Relaxed structures: amorphous Si67N28C5 at 2.565 g/cm³

A learned potential made each cell by melting and quenching, and DFT then relaxed it at 0 K.

A cell of the glass, at a fixed density (5 C, 28 N and 67 Si atoms), relaxed in r2SCAN+rVV10:
100
Lattice="11.475 0 0 0 11.475 0 0 0 11.475" pbc="T T T"
Si 1.889 0.326 0.063
Si 5.903 7.681 0.241
Si 1.954 3.366 0.313
N 9.694 10.608 0.393
Si 6.322 2.397 0.528
Si 10.445 3.876 0.939
Si 8.634 2.243 1.244
Si 2.435 9.435 1.28
N 0.594 3.288 1.442
Si 8.072 7.866 1.409
Si 4.771 6.238 1.705
Si 3.244 4.515 1.826
Si 10.572 10.308 1.876
Si 10.628 6.13 1.972
Si 0.397 8.349 1.981
Si 5.452 3.97 2.142
Si 1.195 11.381 2.222
N 8.897 6.61 2.369
Si 5.723 11.049 2.459
Si 1.316 3.904 2.948
Si 7.439 9.554 3.128
Si 3.908 9.686 3.1
Si 9.024 1.521 3.521
C 0.124 5.269 3.527
Si 10.069 4.231 3.647
Si 4.397 7.47 3.736
Si 8.339 5.782 3.845
Si 9.363 10.61 4.017
N 1.612 2.565 4.067
N 10.328 2.605 4.184
Si 6.337 4.449 4.269
Si 0.122 8.736 4.333
Si 5.391 1.019 4.373
Si 2.304 10.808 4.393
Si 7.247 2.368 4.738
Si 3.205 2.074 4.765
Si 0.574 6.453 4.937
Si 6.29 8.262 4.855
Si 0.252 2.327 5.175
N 1.345 9.645 5.242
N 2.653 0.594 5.55
Si 3.049 6.702 5.568
Si 7.942 6.941 5.835
N 3.43 3.355 5.899
Si 4.507 4.755 5.937
N 10.922 6.101 6.229
N 0.135 0.93 6.251
N 0.542 3.571 6.397
Si 8.268 10.854 6.351
Si 5.912 0.244 6.565
Si 8.511 2.398 6.732
N 9.168 4.019 6.808
N 8.908 7.96 6.945
Si 5.123 8.823 6.889
Si 1.722 9.182 6.884
Si 1.711 0.664 7.027
Si 10.784 4.593 7.045
C 3.303 8.056 6.987
Si 2.143 3.472 7.081
Si 7.759 5.017 7.15
Si 10.082 0.808 7.17
Si 10.459 7.36 7.287
N 4.875 10.494 7.293
N 0.354 8.368 7.531
Si 7.917 9.092 7.887
N 2.297 2.006 8.027
N 2.521 4.832 8.03
N 6.354 8.252 8.106
C 1.939 10.658 8.088
Si 6.978 1.516 8.277
Si 4.243 4.846 8.343
Si 3.771 10.631 8.64
C 11.107 5.15 8.791
Si 3.317 7.631 8.844
N 4.49 6.386 9.092
C 10.507 6.617 9.086
Si 1.439 5.374 9.24
Si 0.366 7.93 9.236
Si 10.73 1.312 9.415
N 4.466 3.413 9.351
Si 7.488 5.198 9.411
Si 6.071 7.053 9.397
Si 3.371 1.999 9.457
N 1.824 7.055 9.54
N 8.412 9.765 9.45
N 4.24 0.507 9.615
N 3.819 9.14 9.586
Si 0.741 10.879 9.638
Si 6.197 3.222 9.8
Si 7.504 11.297 9.881
N 11.31 9.368 10.029
Si 11.11 3.738 10.094
N 1.304 4.229 10.483
Si 9.347 6.368 10.535
Si 9.647 9.378 10.656
N 2.496 1.891 11.025
Si 5.378 0.101 11.09
Si 9.231 0.673 11.143
Si 4.309 9.42 11.272
N 9.129 7.893 11.406

A cell of the glass, at a fixed density (5 C, 28 N and 67 Si atoms), relaxed in r2SCAN+rVV10:
100
Lattice="11.475 0 0 0 11.475 0 0 0 11.475" pbc="T T T"
Si 0.444 10.209 0.317
Si 3.157 0.074 0.394
Si 1.563 5.154 0.53
N 5.155 8.755 0.604
Si 8.864 10.548 0.63
Si 11.064 3.861 0.828
Si 6.308 7.462 0.901
Si 3.492 8.748 1.036
N 8.798 0.746 1.103
N 3.057 1.67 1.084
Si 7.364 4.54 1.139
Si 1.172 7.288 1.4
N 0.005 2.212 1.484
Si 4.59 2.381 1.623
N 3.13 10.36 1.636
N 9.144 9.453 1.959
N 0.389 10.266 2.038
Si 1.645 2.085 2.11
Si 9.953 1.533 2.156
N 10.315 4.754 2.204
N 2.759 7.684 2.198
Si 7.941 8.255 2.334
Si 5.826 5.729 2.394
N 11.294 7.56 2.438
Si 8.952 3.645 2.547
Si 2.013 4.35 2.671
Si 10.712 9.21 2.788
Si 1.909 10.64 2.834
Si 4.22 4.187 3.066
Si 10.332 6.258 3.053
N 1.735 0.849 3.343
N 8.816 7.054 3.252
Si 5.681 1.657 3.581
Si 2.997 7.977 3.918
Si 6.463 9.061 4.025
N 2.162 9.513 4.128
Si 10.182 0.348 4.302
Si 7.526 3.086 4.303
C 4.858 8.054 4.539
Si 1.182 5.411 4.599
N 10.953 5.892 4.648
Si 5.967 6.463 4.567
C 10.723 9.873 4.621
Si 0.795 1.233 4.807
Si 8.091 7.392 4.831
Si 6.432 11.269 4.802
N 2.24 6.787 5.029
Si 4.627 3.079 5.181
Si 1.081 9.859 5.434
Si 8.288 1.142 5.474
Si 6.332 4.497 5.781
Si 9.682 8.85 5.843
N 1.376 0.021 5.904
Si 1.09 3.431 5.89
Si 10.094 6.585 6.001
Si 4.894 8.512 6.341
Si 4.898 10.923 6.526
Si 2.275 7.251 6.741
N 1.633 8.891 6.771
Si 2.736 0.367 6.921
Si 3.04 2.672 6.914
N 3.923 7.482 7.332
Si 8.189 2.008 7.685
Si 11.322 4.081 7.795
Si 7.289 4.225 7.864
Si 9.351 5.377 7.887
Si 6.395 9.242 7.87
Si 8.687 9.108 7.982
Si 6.216 0.631 8.193
Si 1.703 9.505 8.409
N 2.274 11.144 8.441
Si 1.175 6.01 8.535
N 9.028 10.636 8.749
Si 10.335 2.267 8.925
N 0.09 9.423 8.989
N 11.276 0.801 9.149
Si 4.268 7.634 9.061
Si 2.996 2.676 9.292
Si 9.188 7.158 9.429
N 5.575 8.822 9.355
Si 10.553 10.732 9.466
Si 1.492 0.756 9.575
C 2.744 8.468 9.622
N 4.403 5.947 9.685
Si 7.783 11.407 9.72
Si 5.905 4.929 9.799
Si 11.452 7.837 9.831
Si 2.862 5.045 9.932
Si 4.919 1.346 9.961
Si 9.456 3.602 10.593
Si 5.694 9.86 10.847
Si 7.562 6.186 10.905
N 4.59 11.296 10.891
C 2.4 8.474 10.955
N 7.404 10.277 11.08
N 1.593 11.363 11.099
Si 8.174 1.754 11.247
N 10.33 10.441 11.154
Si 6.056 2.921 11.334
C 0.976 8.424 11.386

A cell of the glass, at a fixed density (5 C, 28 N and 67 Si atoms), relaxed in r2SCAN+rVV10:
100
Lattice="11.475 0 0 0 11.475 0 0 0 11.475" pbc="T T T"
C 3.255 5.29 0.127
Si 10.931 7.35 0.07
Si 3.877 2.286 0.366
Si 9.355 4.746 0.351
N 7.913 3.831 0.89
Si 4.143 6.798 0.891
Si 8.529 9.203 0.889
Si 10.615 10.536 0.893
N 10.376 5.992 1.006
Si 8.064 2.084 1.078
N 10.359 8.702 1.195
Si 11.468 2.915 1.303
Si 6.312 6.552 1.704
Si 5.097 0.875 1.795
Si 3.574 4.121 1.793
Si 4.605 10.096 1.79
N 6.772 1.363 1.955
N 0.663 4.184 2.343
Si 11.271 5.642 2.45
N 7.734 9.499 2.421
N 0.86 7.017 2.63
Si 9.811 2.17 2.727
Si 2.621 7.354 2.671
Si 6.204 8.616 2.787
Si 11.218 8.359 2.948
Si 10.26 11.43 3.01
Si 5.356 5.038 3.14
Si 2.776 9.652 3.155
N 4.873 1.247 3.501
Si 1.957 3.753 3.508
Si 6.586 1.575 3.692
N 10.014 5.48 3.675
Si 8.328 10.42 3.851
Si 0.646 10.461 3.894
Si 6.923 3.802 4.438
Si 9.38 3.993 4.406
Si 3.991 6.474 4.425
Si 1.635 1.569 4.527
Si 10.101 7.053 4.499
N 7.428 0.33 4.628
Si 3.894 0.955 4.901
Si 5.505 8.225 5.086
Si 3.909 9.984 5.157
Si 8.936 8.782 5.523
Si 2.302 5.399 5.599
Si 10.935 10.231 6.019
Si 0.161 6.262 6.08
Si 7.231 0.842 6.35
Si 2.096 9.181 6.439
Si 10.785 4.068 6.533
Si 5.931 4.061 6.593
Si 5.062 1.861 6.726
Si 0.726 2.156 6.651
Si 7.138 8.251 6.928
N 8.58 1.783 7.067
Si 10.118 0.869 7.225
N 5.05 5.438 7.35
Si 1.674 11.315 7.406
N 11.325 7.05 7.632
Si 6.712 10.419 7.642
N 7.283 4.404 7.672
Si 3.366 5.346 7.804
Si 0.223 8.746 7.796
Si 8.444 3.229 8.181
Si 3.684 0.811 8.398
C 10.149 4.154 8.391
Si 6.316 5.609 8.536
Si 2.733 8.336 8.526
Si 2.24 2.608 8.586
Si 4.515 10.115 8.619
C 7.15 7.34 8.688
N 10.057 0.167 8.865
N 3.254 3.995 8.907
Si 10.823 6.021 8.912
N 2.899 6.643 8.951
Si 0.081 10.763 9.068
N 7.544 10.34 9.212
N 0.624 5.239 9.773
Si 6.807 8.886 9.84
N 1.078 2.469 9.881
C 7.857 2.676 9.87
Si 11.333 3.688 9.86
N 10.125 7.262 9.995
N 5.164 9.298 10.041
Si 8.698 11.39 9.995
N 5.786 4.802 10.05
Si 8.424 7.045 10.072
Si 4.191 4.172 10.392
Si 1.979 6.08 10.435
C 8.111 1.582 10.642
N 8.399 5.43 10.553
Si 2.009 8.949 10.708
Si 7.231 4.196 10.776
N 1.145 7.487 11.154
N 7.744 8.254 11.158
Si 1.013 10.957 11.176
Si 1.599 1.759 11.41
N 10.557 3.55 11.402
Si 4.168 8.868 11.394
N 9.132 10.571 11.464

A cell of the glass, at a fixed density (5 C, 28 N and 67 Si atoms), relaxed in r2SCAN+rVV10:
100
Lattice="11.475 0 0 0 11.475 0 0 0 11.475" pbc="T T T"
Si 1.997 0.14 0.072
N 6.156 10.382 0.135
Si 11.27 10.595 0.065
N 1.636 5.18 0.153
Si 7.574 11.407 0.282
Si 11.05 2.29 0.463
Si 11.017 8.363 0.481
Si 3.434 9.203 0.683
Si 6.844 2.15 0.751
Si 2.697 6.313 0.968
Si 5.728 5.738 1.145
Si 1.103 3.884 1.24
C 6.452 7.55 1.158
Si 5.604 9.216 1.306
N 4.074 5.37 1.532
Si 9.756 3.957 1.568
Si 10.701 0.413 1.918
N 2.492 3.109 2.021
Si 2.331 1.341 2.249
Si 1.127 8.475 2.207
N 2.554 9.571 2.162
C 11.33 4.757 2.337
N 1.984 6.963 2.391
Si 8.502 11.33 2.405
Si 9.682 8.512 2.517
N 6.621 5.327 2.61
Si 3.574 4.192 2.796
Si 7.23 6.95 2.779
N 8.943 6.989 2.908
N 3.718 0.579 3.033
N 5.458 9.859 2.954
Si 7.055 1.614 3.126
N 8.405 9.677 3.054
N 11.244 8.675 3.338
Si 3.75 10.277 3.304
N 4.839 3.306 3.537
C 11.398 5.48 3.494
Si 0.535 0.969 3.745
Si 9.142 3.675 3.848
Si 4.869 1.55 3.927
Si 6.178 4.339 3.946
Si 1.603 6.19 3.889
Si 6.865 9.507 3.987
Si 9.677 5.936 4.104
N 2.906 5.069 4.172
N 6.649 7.779 4.238
N 7.465 3.136 4.254
N 3.327 9.728 4.897
Si 10.615 2.292 5.067
N 1.451 7.45 5.099
Si 11.422 8.377 5.055
N 5.704 5.374 5.241
Si 3.953 5.382 5.536
Si 5.788 7.144 5.598
Si 2.833 8.261 5.749
N 4.063 7.097 5.773
Si 0.877 0.028 5.917
Si 9.672 7.139 6.08
Si 7.516 10.657 6.062
Si 4.455 1.155 6.234
Si 7.266 2.792 6.242
Si 8.907 1.074 6.26
Si 3.025 10.742 6.331
Si 10.773 9.986 6.576
N 3.525 4.467 6.923
Si 0.628 2.55 6.963
N 6.311 8.061 7.033
Si 3.008 2.785 7.095
Si 8.061 8.599 7.123
C 2.656 9.134 7.474
Si 6.046 0.225 7.674
Si 8.139 4.511 7.756
Si 10.129 5.856 7.932
Si 0.865 9.447 8.217
Si 0.427 0.457 8.409
N 3.636 8.577 8.416
Si 5.364 8.74 8.39
Si 9.587 0.861 8.524
Si 3.903 4.797 8.606
Si 11.367 4.049 8.736
Si 6.621 2.298 8.837
N 5.566 10.444 8.826
Si 6.196 4.695 9.131
N 2.923 6.02 9.326
Si 9.059 3.045 9.395
Si 3.265 2.737 9.521
Si 8.76 8.486 9.479
Si 11.133 7.594 9.61
Si 3.676 7.491 9.774
N 5.443 7.725 9.825
Si 1.329 5.567 9.954
Si 1.201 1.812 10.151
Si 9.228 10.75 10.209
Si 4.977 10.983 10.454
Si 5.148 1.793 10.588
Si 6.871 7.251 10.766
C 6.673 5.309 10.935
N 3.347 10.545 11.051
Si 8.05 4.024 11.38
N 3.014 7.684 11.397

A cell of the glass, at a fixed density (5 C, 28 N and 67 Si atoms), relaxed in r2SCAN+rVV10:
100
Lattice="11.475 0 0 0 11.475 0 0 0 11.475" pbc="T T T"
Si 2.018 1.704 0.049
Si 11.126 1.31 0.127
Si 7.575 5.743 0.052
N 1.69 9.715 0.1
N 7.185 0.516 0.229
N 7.89 8.965 0.484
N 10.898 11.095 0.74
Si 9.339 8.038 0.803
Si 6.055 4.079 0.945
Si 10.6 3.475 1.026
N 3.501 8.414 1.045
N 8.853 6.366 1.112
Si 7.517 10.531 1.189
Si 4.704 7.219 1.295
Si 4.739 0.024 1.409
Si 6.438 1.735 1.353
C 0.705 6.482 1.371
Si 1.113 4.721 1.478
Si 2.412 9.548 1.754
N 10.359 8.686 2.037
N 5.995 10.37 2.058
Si 9.346 5.087 2.283
Si 10.353 10.404 2.293
Si 2.2 1.321 2.38
N 8.727 10.926 2.379
C 3.189 11.172 2.497
Si 0.213 7.645 2.6
N 7.453 1.895 2.767
N 0.6 1.762 3.044
N 1.449 8.841 3.025
Si 7.816 3.562 3.349
Si 5.727 4.448 3.27
N 2.849 2.6 3.428
Si 1.259 3.399 3.441
Si 8.262 0.576 3.626
Si 5.271 6.794 3.6
Si 6.175 9.741 3.696
N 6.646 7.983 3.767
N 11.193 10.758 3.827
Si 10.212 6.34 4.13
Si 11.193 0.986 4.31
Si 4.296 2.754 4.326
Si 3.697 11.123 4.324
N 9.553 1.406 4.439
Si 1.028 9.742 4.435
N 4.715 9.753 4.64
N 4.691 1.081 4.789
C 7.24 10.974 4.762
Si 8.015 7.634 4.867
Si 11.091 4.319 5.115
N 2.156 10.887 5.099
Si 9.073 2.982 5.183
Si 1.28 6.855 5.471
Si 3.648 6.486 5.621
N 0.924 8.561 5.748
Si 6.061 0.584 5.862
N 0.478 1.46 5.85
Si 7.833 9.635 6.044
Si 8.014 5.691 6.067
Si 4.101 4.193 6.181
Si 5.445 9.316 6.257
Si 1.516 0.248 6.469
Si 7.384 2.41 6.77
Si 0.814 2.823 6.9
Si 6.241 4.457 6.99
Si 0.258 5.503 7.244
C 5.45 10.922 7.278
N 2.852 0.828 7.361
Si 1.261 9.132 7.377
N 0.56 10.69 7.46
Si 3.218 2.52 7.631
Si 4.097 7.996 7.626
N 2.943 9.411 7.766
C 8.306 9.933 7.807
Si 9.428 6.148 7.892
Si 3.759 10.996 8.142
N 0.208 2.569 8.493
N 9.569 9.669 8.504
N 0.519 8.16 8.588
Si 6.725 10.433 8.609
Si 10.881 10.828 8.758
Si 8.356 2.325 8.936
Si 10.27 8.149 9.003
Si 0.738 4.135 9.199
Si 10.498 1.568 9.294
Si 5.724 4.483 9.336
Si 4.936 2.213 9.416
Si 1.757 7.078 9.443
Si 8.327 4.699 9.479
Si 5.204 8.732 9.68
Si 6.915 0.854 9.994
Si 3.799 0.463 10.559
Si 10.448 4.754 10.591
N 10.535 8.21 10.874
Si 2.96 8.651 10.85
Si 2.324 3.991 11.022
Si 0.087 9.999 10.994
Si 0.174 6.723 11.142
Si 4.396 5.204 11.202
Si 6.548 7.861 11.406

A cell of the glass, at a fixed density (5 C, 28 N and 67 Si atoms), relaxed in r2SCAN+rVV10:
100
Lattice="11.475 0 0 0 11.475 0 0 0 11.475" pbc="T T T"
Si 4.395 6.464 0.095
N 10.353 8.551 0.641
Si 1.307 10.898 0.796
Si 7.719 2.628 1.128
Si 10.333 4.432 1.072
Si 6.076 10.814 1.346
Si 9.004 7.733 1.387
N 5.762 9.172 1.527
Si 2.685 4.281 1.705
Si 0.237 8.894 1.668
Si 9.473 1.158 1.76
Si 0.685 5.622 2.032
N 1.066 7.414 2.191
Si 4.217 5.934 2.323
Si 8.822 5.622 2.441
N 8.303 8.931 2.449
Si 1.602 1.089 2.524
Si 11.167 2.617 2.462
Si 6.03 2.06 2.691
Si 3.568 2.403 2.67
N 6.129 0.232 2.769
Si 6.666 8.416 2.838
Si 6.525 6.047 2.859
N 11.03 9.659 3.131
C 9.156 0.258 3.412
Si 9.307 9.878 3.472
N 3.501 6.817 3.701
Si 1.909 7.546 3.717
N 1.482 0.334 4.126
N 2.092 9.174 4.248
Si 0.142 5.257 4.348
N 6.202 9.193 4.293
Si 0.715 10.24 4.274
Si 5.819 10.91 4.305
C 9.084 1.043 4.541
Si 9.963 2.705 4.531
N 4.166 11.002 4.606
Si 9.33 4.975 4.687
Si 6.143 2.959 4.929
N 0.922 6.729 4.884
Si 3.85 2.759 4.96
Si 2.915 0.655 5.108
Si 6.202 5.351 5.062
N 8.907 9.355 5.072
Si 4.182 6.505 5.339
Si 3.38 9.64 5.298
N 0.916 4.053 5.376
Si 7.284 9.438 5.64
N 6.83 11.138 5.689
N 0.025 10.192 5.834
Si 2.558 4.361 5.956
Si 8.192 0.645 6.173
C 3.935 8.209 6.316
Si 9.934 9.764 6.355
Si 11.313 3.164 6.49
Si 1.579 6.438 6.456
N 2.684 10.986 6.578
Si 7.901 5.046 6.691
C 2.565 7.883 6.948
N 7.058 8.552 7.115
Si 7.314 2.636 7.188
Si 1.094 10.446 7.167
N 9.188 11.082 7.23
N 9.933 8.378 7.363
N 0.28 6.232 7.613
Si 5.344 8.458 7.682
C 1.585 8.723 7.694
Si 2.83 3.143 7.914
Si 4.872 1.993 8.013
N 8.172 6.11 8.09
Si 11.41 7.845 8.055
Si 8.422 7.853 8.061
Si 3.787 11.338 8.12
N 0.302 0.104 8.188
Si 0.813 1.801 8.165
Si 4.63 6.269 8.316
Si 11.278 4.705 8.386
N 4.91 10.002 8.495
Si 9.996 0.161 8.682
Si 8.513 2.061 9.287
Si 1.906 4.565 9.522
Si 1.758 8.661 9.608
Si 7.837 5.407 9.74
N 8.699 8.331 9.722
N 0.03 8.351 9.696
Si 2.896 6.659 9.874
Si 5.546 4.945 10.094
Si 4.786 2.708 10.248
Si 9.772 3.968 10.196
N 10.04 10.741 10.198
Si 4.99 10.144 10.261
Si 0.289 2.327 10.441
Si 10.132 9.027 10.437
Si 2.716 10.685 10.356
Si 6.708 1.504 10.887
Si 7.761 7.422 10.899
Si 2.51 3.057 11.159
N 6.036 11.323 11.213
Si 10.771 0.332 11.416
Si 5.698 8.311 11.409
